Relaxed structures from a DFT study of Ta on Y's site in YAl3N4 (Cm)

They can include metastable forms and reference structures, such as a clean host or a free molecule. Learned potentials proposed many of the starting structures, and made any amorphous part.

A periodic cell (Al27N36TaY8, charge +2), relaxed in r2SCAN:
72
Lattice="0 -9.8123 0 9.1326 0 5.0285 -8.6343 -4.9061 5.0669" pbc="T T T"
N 0.13 -8.366 1.208
N 0.127 -1.45 1.213
N 0.154 -4.906 1.325
Al 1.895 -8.206 2.068
Al 1.86 -4.906 2.082
Al 1.894 -1.605 2.068
Al -1.377 -8.202 2.432
Al -1.347 -4.904 2.416
Al -1.379 -1.605 2.435
N -1.213 -9.808 3.41
N -1.195 -6.564 3.377
N 4.713 -4.907 3.416
N -1.195 -3.243 3.378
N 4.753 -8.188 3.459
N 4.753 -1.624 3.458
N 1.283 -8.179 3.889
N 1.288 -4.904 3.939
N 1.284 -1.63 3.89
N -4.638 -9.81 3.965
N -4.649 -6.521 3.988
N -4.648 -3.288 3.987
Al 0.399 -9.811 4.439
Al 0.412 -6.542 4.425
Al 0.412 -3.267 4.426
Al -5.52 -11.446 4.481
Al -5.522 -8.177 4.483
Al 6.333 -8.127 4.503
Al 6.323 -4.905 4.451
Al 6.333 -1.682 4.504
Al -5.501 -4.905 4.551
Y 3.203 -8.156 5.041
Y -2.682 -6.526 5.045
Y 3.213 -4.908 5.037
Y -2.684 -3.287 5.045
Y 3.204 -1.656 5.042
Y -8.62 -11.445 5.058
Y -2.702 -9.813 5.05
Y -8.618 -8.175 5.059
N -2.567 -11.464 6.385
N 3.338 -9.812 6.365
N -2.567 -8.162 6.385
N 3.323 -6.518 6.424
N -2.513 -4.906 6.446
N 3.323 -3.295 6.423
N -5.844 -11.468 6.518
N 0.101 -9.811 6.481
N -5.844 -8.155 6.519
N 6.013 -8.169 6.495
N 0.12 -6.543 6.508
N -5.777 -4.906 6.544
N 6.012 -4.905 6.492
N 0.119 -3.267 6.508
N 6.013 -1.64 6.494
Al -0.862 -11.44 7.128
Al 5.034 -9.811 7.124
Al -0.862 -8.182 7.129
Al 5.042 -6.522 7.14
Al -0.794 -4.905 7.103
Al 5.042 -3.287 7.14
Al 1.843 -13.041 7.501
Al -4.035 -11.457 7.51
Al 1.861 -9.812 7.48
Al -4.035 -8.168 7.51
Al 1.843 -6.583 7.503
Al -4.012 -4.906 7.533
N 1.986 -11.433 8.49
N 1.985 -8.192 8.49
N 1.868 -4.905 8.659
N -1.404 -11.438 9.009
N -1.404 -8.182 9.01
N -1.235 -14.714 9.135
Ta 0.492 -4.916 10.079

A periodic cell (Al27N36TaY8), relaxed in r2SCAN:
72
Lattice="0 -9.8123 0 9.1326 0 5.0285 -8.6343 -4.9061 5.0669" pbc="T T T"
Y 0.035 -6.681 0.021
Y 0.035 -3.13 0.023
N 0.159 -8.446 1.327
N 0.156 -4.906 1.273
N 0.167 -1.367 1.327
Al 1.849 -8.252 2.091
Al 1.835 -4.906 2.064
Al 1.854 -1.556 2.093
Al -1.302 -4.904 2.401
Al -1.3 -11.378 2.45
Al -1.304 -8.241 2.451
N -1.167 -6.564 3.38
N 4.709 -4.905 3.436
N -1.165 -3.243 3.38
N -1.228 -9.811 3.513
N 4.774 -8.19 3.455
N 4.775 -1.619 3.456
N 1.298 -4.905 3.941
N -4.623 -9.811 3.98
N 1.322 -8.186 3.966
N -4.627 -6.528 3.998
N -4.628 -3.283 3.997
N 1.321 -1.623 3.967
Al 0.431 -6.552 4.439
Al 0.432 -3.258 4.439
Al -5.519 -11.445 4.498
Al 0.411 -9.811 4.497
Al -5.518 -8.179 4.497
Al 6.372 -8.123 4.482
Al 6.347 -4.902 4.464
Al 6.373 -1.682 4.484
Al -5.493 -4.907 4.565
Y -2.657 -6.551 5.027
Y -2.659 -3.26 5.024
Y -2.719 -9.812 5.098
Y 3.252 -8.167 5.055
Y 3.21 -4.908 5.06
Y 3.252 -1.648 5.057
N -2.565 -11.473 6.411
N 3.361 -9.813 6.385
N -2.565 -8.152 6.412
N 3.335 -6.531 6.431
N -2.531 -4.905 6.383
N 3.333 -3.286 6.435
N -5.837 -11.475 6.534
N 0.108 -9.81 6.52
N 6.037 -8.176 6.503
N -5.837 -8.148 6.535
N 0.109 -6.544 6.486
N 6.018 -4.904 6.508
N 0.112 -3.264 6.488
N 6.038 -1.63 6.502
N -5.73 -4.903 6.565
Al 5.065 -9.81 7.136
Al 5.059 -6.528 7.147
Al -0.818 -4.903 7.056
Al 5.059 -3.281 7.148
Al -0.859 -11.436 7.158
Al -0.858 -8.185 7.158
Al 1.836 -13.029 7.535
Al -4.045 -11.462 7.523
Al 1.88 -9.812 7.513
Al -4.045 -8.159 7.524
Al 1.839 -6.597 7.53
Al -3.997 -4.905 7.52
N 2.018 -11.413 8.493
N 2.016 -8.211 8.494
N 1.937 -4.913 8.575
N -1.408 -11.413 9.021
N -1.407 -8.203 9.021
N -1.318 -4.899 9.009
Ta 0.453 -4.905 9.826

A periodic cell (Al27N36TaY8, atomic moments summing to 1.3 μB), relaxed in r2SCAN:
72
Lattice="0 -9.8123 0 9.1326 0 5.0285 -8.6343 -4.9061 5.0669" pbc="T T T"
Y 0.004 -6.654 0.034
Y 0.004 -3.14 0.027
N 0.141 -8.401 1.347
N 0.132 -4.903 1.284
N 0.14 -1.426 1.38
Al 1.845 -8.24 2.1
Al 1.82 -4.904 2.069
Al 1.848 -1.578 2.107
Al -1.332 -4.905 2.416
Al -1.35 -11.397 2.468
Al -1.342 -8.229 2.454
N -1.197 -6.558 3.395
N 4.7 -4.909 3.432
N -1.201 -3.257 3.405
N -1.247 -9.809 3.509
N 4.744 -8.192 3.455
N 4.752 -1.623 3.453
N 1.275 -4.906 3.941
N -4.655 -9.812 3.98
N 1.299 -8.187 3.969
N -4.653 -6.528 3.987
N -4.655 -3.28 3.986
N 1.302 -1.628 3.976
Al 0.405 -6.552 4.448
Al -5.544 -11.449 4.491
Al 0.391 -9.813 4.497
Al -5.542 -8.174 4.492
Al 6.368 -8.163 4.471
Al -5.529 -4.905 4.537
Al 6.332 -4.907 4.463
Al 0.404 -3.261 4.452
Al 6.379 -1.646 4.47
Y -2.689 -6.547 5.035
Y 3.196 -4.907 5.045
Y -2.696 -3.268 5.039
Y -2.744 -9.815 5.096
Y 3.231 -8.171 5.059
Y 3.238 -1.638 5.055
N -2.58 -11.472 6.412
N 3.337 -9.813 6.398
N -2.578 -8.156 6.409
N 3.323 -6.526 6.419
N -2.546 -4.908 6.393
N 3.329 -3.283 6.413
N -5.858 -11.473 6.533
N 0.089 -9.812 6.52
N -5.853 -8.153 6.536
N 6.017 -8.18 6.507
N 0.096 -6.547 6.489
N 6.006 -4.905 6.505
N 0.097 -3.263 6.493
N 6.018 -1.63 6.507
N -5.767 -4.909 6.551
Al 5.043 -9.811 7.139
Al 5.043 -6.531 7.139
Al -0.835 -4.905 7.101
Al 5.045 -3.278 7.138
Al -0.872 -11.443 7.154
Al -0.871 -8.181 7.154
Al 1.833 -13.041 7.501
Al -4.057 -11.465 7.526
Al 1.851 -9.812 7.516
Al -4.052 -8.162 7.526
Al 1.828 -6.576 7.512
Al -4.016 -4.908 7.52
N 1.979 -11.434 8.494
N 1.984 -8.193 8.491
N 1.911 -4.894 8.54
N -1.42 -11.432 9.021
N -1.423 -8.196 9.018
N -1.332 -4.899 9.005
Ta 0.506 -4.94 9.952

A periodic cell (Al27N36TaY8, charge -2, atomic moments summing to 1.2 μB), relaxed in r2SCAN:
72
Lattice="0 -9.8123 0 9.1326 0 5.0285 -8.6343 -4.9061 5.0669" pbc="T T T"
N 0.153 -4.911 1.285
N 0.08 -1.41 1.35
N 0.1 -8.387 1.392
Al 1.823 -8.311 2.138
Al 1.839 -4.908 2.084
Al 1.809 -1.483 2.117
Al -1.358 -4.907 2.383
Al -1.359 -11.394 2.48
N 2.906 -9.811 2.526
Al -1.358 -8.226 2.489
Al 4.743 -9.815 2.647
N -1.264 -6.522 3.4
N 4.78 -4.906 3.416
N -1.263 -3.285 3.392
N -1.302 -9.813 3.531
N 4.955 -8.124 3.514
N 4.943 -1.695 3.516
N -4.687 -9.806 3.911
N -4.65 -6.522 3.868
N -4.653 -3.288 3.869
N 1.138 -11.48 3.99
N 1.146 -8.137 4.007
N 1.267 -4.904 3.95
Al -5.731 -4.909 4.265
Al -5.544 -11.489 4.403
Al -5.544 -8.131 4.405
Al 0.329 -9.81 4.511
Al 6.499 -8.159 4.533
Al 0.341 -6.528 4.459
Al 6.415 -4.907 4.457
Al 0.339 -3.279 4.455
Al 6.486 -1.662 4.538
Y 3.198 -8.225 4.83
Y 3.185 -1.582 4.833
Ta -8.336 -4.862 4.938
Y -2.749 -6.509 5.046
Y 3.233 -4.903 5.008
Y -2.749 -3.309 5.042
Y -8.493 -11.593 5.078
Y -2.81 -9.814 5.079
Y -8.499 -8.061 5.1
N 3.353 -9.808 6.271
N 3.355 -6.613 6.271
N 3.339 -3.2 6.277
N -2.552 -11.474 6.377
N -2.557 -8.157 6.382
N 0.05 -6.571 6.445
N 6.002 -4.904 6.435
N 0.052 -3.244 6.443
N -5.818 -11.486 6.55
N 0.085 -9.81 6.512
N 6.064 -8.192 6.506
N -5.831 -8.133 6.544
N -2.525 -4.909 6.451
N 6.054 -1.619 6.51
Al 5.051 -6.571 7.049
Al 5.041 -3.24 7.05
Al -0.846 -11.443 7.134
Al 5.038 -9.809 7.066
Al -0.85 -8.183 7.135
Al -0.768 -4.906 7.147
Al 1.822 -6.614 7.332
Al 1.882 -9.804 7.42
Al 1.813 -3.204 7.358
Al -3.976 -11.47 7.542
Al -3.987 -8.157 7.541
N 1.797 -4.919 8.135
N 2.007 -11.416 8.383
N 1.995 -8.189 8.393
N -1.299 -11.421 9.029
N -1.294 -8.202 9.034
N -1.16 -4.921 9.071

A periodic cell (Al27N36TaY8, charge -4), relaxed in r2SCAN:
72
Lattice="0 -9.8123 0 9.1326 0 5.0285 -8.6343 -4.9061 5.0669" pbc="T T T"
N 0.161 -4.913 1.237
N 0.104 -8.417 1.362
N 0.101 -1.405 1.362
N 3.003 -9.818 1.784
Al 1.827 -8.294 2.026
Al 1.825 -1.53 2.026
Al 1.815 -4.913 2.07
Al -1.347 -11.384 2.433
Al -1.345 -8.248 2.433
Al -1.305 -4.911 2.361
N -1.203 -6.552 3.344
N -1.204 -3.267 3.342
N -1.272 -9.817 3.535
N 4.821 -8.153 3.517
N 4.674 -4.916 3.536
N 4.818 -1.681 3.519
N -4.686 -9.813 3.937
N 1.299 -8.203 3.94
N 1.3 -1.623 3.94
N -4.489 -6.559 4.036
N 1.272 -4.913 3.951
N -4.484 -3.255 4.034
N 7.307 -0.009 4.039
Al 0.383 -6.597 4.402
Al 0.382 -3.228 4.401
Al -5.531 -11.526 4.455
Al 0.384 -9.82 4.478
Al 6.433 -8.187 4.518
Al -5.534 -8.107 4.454
Al 6.366 -4.912 4.506
Al 6.433 -1.64 4.518
Al -5.603 -4.915 4.782
Y 3.234 -8.138 5.018
Y 3.232 -1.684 5.021
Y -8.507 -11.653 5.055
Y -2.818 -9.824 5.063
Y -8.504 -7.978 5.058
Y -2.549 -6.552 5.128
Y -2.549 -3.284 5.129
Y 3.147 -4.912 5.173
N -0.048 -12.921 6.299
N 3.356 -9.815 6.293
N -0.043 -6.726 6.3
N -2.631 -11.416 6.45
N 0.083 -9.822 6.497
N -2.63 -8.232 6.451
N 6.014 -8.19 6.529
N 3.341 -6.564 6.493
N -2.465 -4.92 6.5
N 6.014 -4.911 6.505
N 3.343 -3.261 6.492
N 6.013 -1.629 6.529
N -5.841 -11.465 6.557
N -5.843 -8.173 6.558
Al -0.895 -11.411 7.136
Al 5.031 -9.815 7.114
Al -0.893 -8.233 7.138
Al 5.079 -6.544 7.205
Al -0.664 -4.914 7.178
Al 5.082 -3.274 7.206
Al 1.865 -9.82 7.432
Al 1.761 -13.007 7.53
Al 1.754 -6.637 7.522
Al -4.076 -11.452 7.572
Al -4.077 -8.19 7.572
Al -3.911 -4.917 7.647
N 1.146 -4.913 7.784
N 2.033 -11.364 8.399
N 2.028 -8.278 8.399
N -1.37 -11.43 9.038
N -1.368 -8.21 9.04
Ta 0.818 -4.905 9.721

A periodic cell (Al27N36TaY8, charge -3, atomic moments summing to 0.5 μB), relaxed in r2SCAN:
72
Lattice="0 -9.8123 0 9.1326 0 5.0285 -8.6343 -4.9061 5.0669" pbc="T T T"
N 0.152 -4.914 1.247
N 0.135 -8.424 1.339
N 0.134 -1.406 1.344
N 3.007 -9.821 1.769
Al 1.837 -8.291 2.06
Al 1.813 -4.913 2.07
Al 1.837 -1.536 2.066
Al -1.325 -11.382 2.429
Al -1.323 -8.254 2.425
Al -1.316 -4.913 2.371
N -1.202 -6.562 3.344
N -1.201 -3.262 3.343
N -1.247 -9.818 3.525
N 4.824 -8.157 3.508
N 4.668 -4.916 3.52
N 4.821 -1.678 3.51
N -4.675 -9.814 3.943
N 1.308 -8.202 3.946
N 1.274 -4.913 3.95
N 1.306 -1.623 3.949
N -4.537 -6.541 4.051
N -4.525 -3.268 4.05
N 7.317 -0.011 4.05
Al 0.387 -6.596 4.401
Al 0.388 -3.231 4.401
Al -5.521 -11.499 4.467
Al 0.394 -9.818 4.491
Al 6.426 -8.18 4.517
Al -5.522 -8.134 4.466
Al 6.349 -4.912 4.503
Al 6.423 -1.649 4.52
Al -5.568 -4.902 4.781
Y 3.245 -8.152 5.022
Y 3.243 -1.672 5.025
Y -8.536 -11.631 5.058
Y -2.792 -9.824 5.055
Y -8.537 -8.006 5.064
Y -2.566 -6.548 5.115
Y -2.559 -3.285 5.119
Y 3.155 -4.91 5.16
N -0.03 -12.919 6.307
N 3.357 -9.817 6.321
N -0.029 -6.724 6.308
N -2.626 -11.42 6.44
N -2.628 -8.225 6.438
N -5.845 -11.472 6.548
N 0.088 -9.82 6.51
N -5.847 -8.165 6.546
N 6.021 -8.186 6.532
N 3.333 -6.57 6.48
N -2.449 -4.92 6.494
N 5.999 -4.911 6.512
N 3.334 -3.254 6.484
N 6.02 -1.634 6.534
Al -0.899 -11.407 7.139
Al 5.044 -9.815 7.116
Al -0.9 -8.234 7.138
Al 5.062 -6.541 7.208
Al -0.653 -4.915 7.164
Al 5.066 -3.277 7.209
Al 1.725 -12.992 7.467
Al 1.873 -9.816 7.463
Al 1.721 -6.647 7.458
Al -4.072 -11.454 7.563
Al -4.073 -8.19 7.563
Al -3.904 -4.917 7.64
N 1.166 -4.912 7.799
N 2.03 -11.388 8.427
N 2.026 -8.246 8.429
N -1.383 -11.422 9.038
N -1.381 -8.214 9.038
Ta 0.764 -4.918 9.722

A periodic cell (Al27N36TaY8, charge -1, atomic moments summing to 0.7 μB), relaxed in r2SCAN:
72
Lattice="0 -9.8123 0 9.1326 0 5.0285 -8.6343 -4.9061 5.0669" pbc="T T T"
Y 0.017 -6.727 0.03
Y 0.016 -3.08 0.03
N 0.149 -4.904 1.256
N 0.193 -8.43 1.398
N 0.194 -1.386 1.403
Al 1.873 -8.257 2.112
Al 1.825 -4.905 2.052
Al 1.874 -1.558 2.112
Al -1.295 -4.904 2.399
Al -1.297 -11.382 2.461
Al -1.297 -8.24 2.458
N -1.17 -6.557 3.386
N 4.706 -4.906 3.44
N -1.171 -3.252 3.393
N -1.228 -9.81 3.532
N 4.783 -8.187 3.452
N 4.784 -1.625 3.455
N 1.293 -4.907 3.933
N 1.34 -11.438 3.996
N -4.633 -9.81 3.984
N 1.342 -8.185 3.996
N -4.645 -6.527 3.99
N -4.648 -3.281 3.992
Al 6.427 -8.149 4.45
Al 0.428 -6.556 4.444
Al 0.431 -3.256 4.445
Al -5.534 -11.446 4.497
Al 0.422 -9.811 4.505
Al -5.534 -8.176 4.497
Al -5.536 -4.905 4.549
Al 6.353 -4.905 4.457
Al 6.431 -1.658 4.453
Y -2.673 -6.555 5.013
Y -2.678 -3.255 5.014
Y -2.73 -9.812 5.103
Y 3.279 -8.173 5.064
Y 3.203 -4.905 5.056
Y 3.278 -1.638 5.064
N -2.539 -4.906 6.345
N -2.564 -11.473 6.408
N 3.363 -9.811 6.402
N -2.564 -8.151 6.406
N 3.334 -6.526 6.426
N 3.336 -3.283 6.425
N -5.827 -11.47 6.535
N 0.111 -9.811 6.519
N -5.825 -8.154 6.537
N 6.042 -8.179 6.511
N 0.106 -6.547 6.465
N 6.019 -4.903 6.51
N 0.111 -3.26 6.466
N 6.043 -1.631 6.512
N -5.712 -4.908 6.567
Al -0.827 -4.903 7.045
Al 5.071 -9.811 7.142
Al 5.056 -6.528 7.14
Al 5.056 -3.279 7.142
Al -0.855 -11.439 7.152
Al -0.855 -8.185 7.152
Al 1.832 -13.045 7.532
Al -4.038 -11.463 7.529
Al 1.872 -9.81 7.524
Al -4.036 -8.16 7.529
Al 1.831 -6.575 7.535
Al -3.976 -4.907 7.519
N 2.004 -11.421 8.492
N 2.003 -8.202 8.492
N 1.904 -4.902 8.543
N -1.37 -4.902 8.909
N -1.41 -11.403 9.004
N -1.412 -8.219 9.003
Ta 0.394 -4.91 9.877

A periodic cell (Al27N36TaY8, charge +1, atomic moments summing to 0.6 μB), relaxed in r2SCAN:
72
Lattice="0 -9.8123 0 9.1326 0 5.0285 -8.6343 -4.9061 5.0669" pbc="T T T"
Y 0.02 -6.625 0.013
Y 0.021 -3.192 0.016
N 0.137 -8.419 1.277
N 0.149 -4.907 1.289
N 0.14 -1.389 1.269
Al 1.858 -8.234 2.076
Al 1.84 -4.906 2.069
Al 1.858 -1.576 2.075
Al -1.339 -11.393 2.435
Al -1.342 -8.228 2.439
Al -1.329 -4.905 2.403
N -1.186 -6.565 3.373
N 4.707 -4.906 3.42
N -1.185 -3.243 3.371
N -1.225 -9.811 3.467
N 4.755 -8.189 3.45
N 4.754 -1.621 3.45
N 1.297 -8.184 3.929
N 1.286 -4.904 3.936
N 1.296 -1.624 3.928
N -4.638 -9.81 3.97
N -4.642 -6.527 3.986
N -4.643 -3.284 3.987
Al 0.415 -6.548 4.428
Al 0.415 -3.261 4.427
Al -5.526 -11.445 4.486
Al 0.4 -9.811 4.473
Al -5.526 -8.178 4.486
Al 6.339 -8.125 4.49
Al 6.33 -4.904 4.454
Al 6.339 -1.682 4.49
Al -5.498 -4.906 4.551
Y 3.223 -8.171 5.044
Y -2.676 -6.545 5.03
Y 3.207 -4.907 5.043
Y -2.676 -3.268 5.028
Y 3.221 -1.644 5.045
Y -2.72 -9.814 5.072
N -2.572 -11.47 6.396
N 3.344 -9.813 6.377
N -2.572 -8.157 6.397
N 3.328 -6.527 6.417
N -2.53 -4.906 6.406
N 3.324 -3.288 6.421
N -5.852 -11.474 6.524
N 0.097 -9.811 6.505
N 6.022 -8.175 6.495
N -5.852 -8.149 6.524
N 0.11 -6.543 6.495
N -5.758 -4.905 6.547
N 6.01 -4.904 6.496
N 0.11 -3.267 6.495
N 6.021 -1.635 6.494
Al -0.866 -11.44 7.142
Al 5.045 -9.811 7.129
Al -0.866 -8.183 7.143
Al 5.047 -6.527 7.137
Al -0.815 -4.905 7.075
Al 5.045 -3.283 7.138
Al 1.837 -13.036 7.509
Al -4.048 -11.461 7.511
Al 1.865 -9.812 7.497
Al -4.048 -8.163 7.512
Al 1.841 -6.591 7.503
Al -4.013 -4.905 7.518
N 1.995 -11.426 8.488
N 1.993 -8.197 8.488
N 1.905 -4.912 8.602
N -1.412 -11.429 9.015
N -1.41 -8.189 9.016
N -1.293 -4.903 9.061
Ta 0.46 -4.898 9.917

A periodic cell (Al54N72TaY17, charge +2), relaxed in r2SCAN:
144
Lattice="-6.4205 -3.2708 -10.0826 -5.9223 -11.4476 0.0128 -11.8446 6.5415 0.0256" pbc="T T T"
Y -12.321 -11.445 -10.056
Y -18.254 -9.808 -10.051
Y -12.328 -8.176 -10.066
Y -18.246 -6.539 -10.056
Y -18.24 -3.273 -10.052
Y -18.238 0 -10.048
N -12.198 -13.27 -8.843
N -18.122 1.819 -8.833
N -12.181 -9.822 -8.72
N -18.107 -8.17 -8.703
N -12.187 -6.541 -8.716
N -18.121 -4.906 -8.697
N -12.194 -3.273 -8.725
N -18.105 -1.624 -8.707
N -12.196 -0.005 -8.724
N -15.442 -9.811 -8.599
N -21.336 -8.175 -8.565
N -9.519 -8.181 -8.611
N -15.441 -6.54 -8.6
N -21.392 -4.922 -8.586
N -9.513 -4.907 -8.616
N -15.444 -3.272 -8.603
N -9.515 -1.635 -8.618
N -15.471 0.015 -8.606
Al -10.479 -9.807 -7.972
Al -16.399 -8.171 -7.966
Al -22.275 -6.567 -7.961
Al -10.489 -6.554 -7.973
Al -16.405 -4.908 -7.968
Al -10.502 -3.272 -7.978
Al -16.397 -1.644 -7.965
Al -10.495 0.012 -7.98
Al -16.353 1.662 -7.98
Al -13.677 -9.807 -7.624
Al -19.559 -8.175 -7.567
Al -13.675 -6.541 -7.611
Al -19.595 -4.905 -7.584
Al -7.784 -4.878 -7.639
Al -13.677 -3.276 -7.612
Al -7.786 -1.666 -7.64
Al -19.599 -1.636 -7.611
Al -13.671 -0.003 -7.605
N -13.52 -11.482 -6.689
N -7.595 -6.508 -6.701
N -7.622 -3.271 -6.66
N -13.549 -8.185 -6.618
N -19.484 -6.536 -6.582
N -13.549 -4.91 -6.618
N -19.481 -3.259 -6.599
N -13.558 -1.638 -6.625
N -13.549 1.63 -6.617
N -5.128 -1.64 -6.182
N -16.977 1.646 -6.163
N -11.038 -9.817 -6.108
N -16.97 -8.174 -6.092
N -11.033 -6.546 -6.103
N -16.972 -4.904 -6.094
N -11.047 -3.273 -6.115
N -16.958 -1.634 -6.098
N -11.042 -0.003 -6.111
Al -11.927 -11.449 -5.627
Al -11.929 -8.179 -5.59
Al -17.853 -6.539 -5.583
Al -11.933 -4.912 -5.594
Al -17.851 -3.265 -5.595
Al -6.011 -3.268 -5.628
Al -11.938 -1.638 -5.599
Al -17.843 0.004 -5.612
Al -11.932 1.631 -5.588
Y -9.098 0.009 -5.056
Y -9.12 -9.828 -4.995
Y -15.042 -8.153 -4.998
Y -9.087 -6.544 -5.046
Y -15.045 -4.907 -5.004
Y -9.123 -3.27 -5.027
Y -15.033 -1.658 -4.99
Y -3.219 -1.62 -5.014
Y -15.056 1.633 -5.017
N -8.966 -8.173 -3.68
N -8.977 -4.913 -3.691
N -8.977 -1.621 -3.698
N -14.903 -0.003 -3.669
N -8.975 1.636 -3.692
N -14.886 3.273 -3.67
N -8.922 -11.453 -3.606
N -14.927 -6.517 -3.612
N -6.303 -6.533 -3.59
N -14.932 -3.301 -3.61
N -6.292 -3.263 -3.586
N -12.248 -1.647 -3.557
N -6.284 -0.002 -3.58
N -12.228 1.631 -3.553
N -12.231 -8.174 -3.541
N -18.128 -6.541 -3.512
N -12.241 -4.909 -3.549
N -18.134 -3.27 -3.517
Al -7.274 -1.631 -2.952
Al -7.264 -8.16 -2.938
Al -13.199 -6.532 -2.908
Al -19.048 -4.908 -2.932
Al -7.271 -4.9 -2.947
Al -13.201 -3.285 -2.91
Al -13.195 -0.005 -2.928
Al -7.271 1.639 -2.946
Al -13.186 3.256 -2.925
Al -10.45 -8.172 -2.567
Al -10.461 -4.91 -2.576
Al -4.522 -3.265 -2.58
Al -10.463 -1.638 -2.583
Al -16.386 0.018 -2.565
Al -4.528 0.001 -2.57
Al -10.459 1.613 -2.58
Al -16.406 -6.589 -2.534
Al -16.411 -3.225 -2.537
N -10.283 -9.822 -1.568
N -10.333 -6.543 -1.581
N -4.409 -4.896 -1.597
N -10.337 -3.272 -1.596
N -16.276 -1.61 -1.554
N -4.362 -1.623 -1.575
N -10.335 -0.009 -1.591
N -10.347 3.244 -1.57
N -16.383 -4.905 -1.384
N -7.811 -8.16 -1.061
N -7.829 -4.9 -1.079
N -7.828 -1.635 -1.085
N -13.754 -0.007 -1.054
N -7.832 1.636 -1.077
N -13.787 -6.526 -1.036
N -13.785 -3.284 -1.035
N -1.728 0.002 -0.954
N -13.734 3.257 -1.047
Al -8.723 -6.523 -0.555
Al -8.723 -3.267 -0.567
Al -8.72 -0.005 -0.565
Al -8.722 3.261 -0.555
Al -8.712 -9.758 -0.512
Al -14.623 -4.904 -0.465
Al -2.789 -1.688 -0.52
Al -14.646 -1.628 -0.538
Al -14.643 1.623 -0.539
Ta -17.764 -4.909 0.027
Y -5.909 -1.638 0.011
Y -5.904 1.63 0.007

A periodic cell (Al54N72TaY17), relaxed in r2SCAN:
144
Lattice="-6.4205 -3.2708 -10.0826 -5.9223 -11.4476 0.0128 -11.8446 6.5415 0.0256" pbc="T T T"
Y -12.328 -11.63 -10.065
Y -12.328 -8.248 -10.064
Y -18.262 -6.514 -10.055
Y -18.244 -3.193 -10.052
Y -18.24 0.187 -10.051
Y -18.267 -9.81 -10.046
N -12.179 -13.359 -8.734
N -12.189 -9.909 -8.746
N -18.086 -8.161 -8.718
N -12.19 -6.577 -8.732
N -18.115 -4.863 -8.724
N -12.198 -3.291 -8.732
N -18.112 -1.532 -8.733
N -12.189 -0.015 -8.726
N -18.103 1.916 -8.721
N -15.44 -9.819 -8.599
N -21.289 -8.174 -8.552
N -9.53 -8.193 -8.618
N -15.442 -6.531 -8.602
N -21.386 -4.942 -8.582
N -9.508 -4.908 -8.628
N -15.452 -3.248 -8.606
N -9.507 -1.65 -8.63
N -15.462 0.042 -8.598
Al -10.496 -9.846 -7.994
Al -16.386 -8.175 -7.974
Al -22.334 -6.616 -7.951
Al -10.484 -6.557 -7.992
Al -16.408 -4.886 -7.979
Al -10.49 -3.281 -7.993
Al -16.418 -1.591 -7.98
Al -10.478 -0.009 -7.99
Al -16.414 1.719 -7.964
Al -13.66 -9.849 -7.633
Al -19.552 -8.17 -7.59
Al -13.675 -6.553 -7.623
Al -19.599 -4.897 -7.614
Al -7.723 -4.835 -7.627
Al -13.683 -3.274 -7.62
Al -7.722 -1.712 -7.627
Al -19.591 -1.601 -7.63
Al -13.679 0.006 -7.618
N -13.519 -11.499 -6.666
N -7.603 -6.495 -6.682
N -13.548 -8.201 -6.638
N -19.449 -6.528 -6.617
N -13.566 -4.918 -6.626
N -7.66 -3.273 -6.561
N -19.472 -3.245 -6.639
N -13.563 -1.634 -6.631
N -13.518 1.636 -6.629
N -11.048 -9.821 -6.116
N -16.951 -8.177 -6.102
N -11.045 -6.545 -6.117
N -16.966 -4.891 -6.11
N -11.072 -3.278 -6.129
N -16.965 -1.616 -6.107
N -5.113 -1.646 -6.115
N -11.034 -0.014 -6.118
N -16.962 1.653 -6.092
Al -11.922 -11.462 -5.611
Al -11.934 -8.184 -5.608
Al -17.841 -6.538 -5.602
Al -11.951 -4.916 -5.607
Al -17.856 -3.251 -5.617
Al -6.02 -3.268 -5.581
Al -11.948 -1.638 -5.608
Al -17.849 0.021 -5.598
Al -11.916 1.627 -5.598
Y -9.098 -6.524 -5.054
Y -9.094 -0.009 -5.055
Y -9.116 -9.804 -5.041
Y -15.03 -8.165 -5.001
Y -20.947 -6.545 -5.006
Y -15.058 -4.906 -4.993
Y -9.172 -3.269 -4.996
Y -15.049 -1.65 -4.999
Y -15.025 1.633 -5.025
N -8.961 -11.442 -3.679
N -8.984 -8.161 -3.699
N -8.991 -4.917 -3.668
N -8.984 -1.619 -3.673
N -14.906 0 -3.672
N -8.979 1.624 -3.695
N -14.892 3.267 -3.672
N -12.246 -8.173 -3.552
N -18.155 -6.547 -3.564
N -14.947 -6.53 -3.618
N -6.317 -6.524 -3.583
N -12.259 -4.908 -3.555
N -18.162 -3.256 -3.571
N -14.954 -3.285 -3.616
N -12.251 -1.651 -3.559
N -6.303 0 -3.568
N -12.229 1.621 -3.565
N -6.306 -3.261 -3.547
Al -19.087 -4.901 -2.999
Al -7.282 -8.148 -2.944
Al -13.222 -6.536 -2.909
Al -7.28 -4.896 -2.934
Al -13.227 -3.281 -2.912
Al -7.278 -1.632 -2.937
Al -13.202 -0.009 -2.926
Al -7.278 1.635 -2.944
Al -13.192 3.248 -2.922
Al -10.458 -8.168 -2.578
Al -10.478 -4.913 -2.566
Al -4.526 -3.266 -2.581
Al -10.472 -1.636 -2.569
Al -16.393 0.026 -2.561
Al -4.531 0.003 -2.595
Al -10.462 1.607 -2.577
Al -16.438 -6.603 -2.52
Al -16.446 -3.208 -2.52
N -10.292 -9.816 -1.592
N -10.353 -6.542 -1.577
N -4.415 -4.891 -1.597
N -10.346 -3.273 -1.587
N -16.266 -1.577 -1.565
N -4.365 -1.618 -1.596
N -10.335 -0.015 -1.586
N -10.337 3.21 -1.581
N -16.348 -4.908 -1.478
N -7.838 -8.131 -1.081
N -7.84 -4.894 -1.066
N -7.829 -1.631 -1.067
N -13.753 -0.013 -1.056
N -1.819 0.005 -1.091
N -7.824 1.636 -1.072
N -13.751 3.229 -1.059
N -13.791 -6.529 -1.041
N -13.791 -3.286 -1.041
Al -8.694 -9.758 -0.553
Al -8.726 -6.526 -0.556
Al -8.725 -3.266 -0.558
Al -2.767 -1.686 -0.559
Al -8.721 0 -0.558
Al -8.732 3.26 -0.55
Al -14.645 -4.905 -0.465
Al -14.657 -1.626 -0.536
Al -14.642 1.621 -0.545
Ta -17.828 -4.904 -0.213
Y -5.89 -1.665 0.003
Y -5.887 1.621 0.003
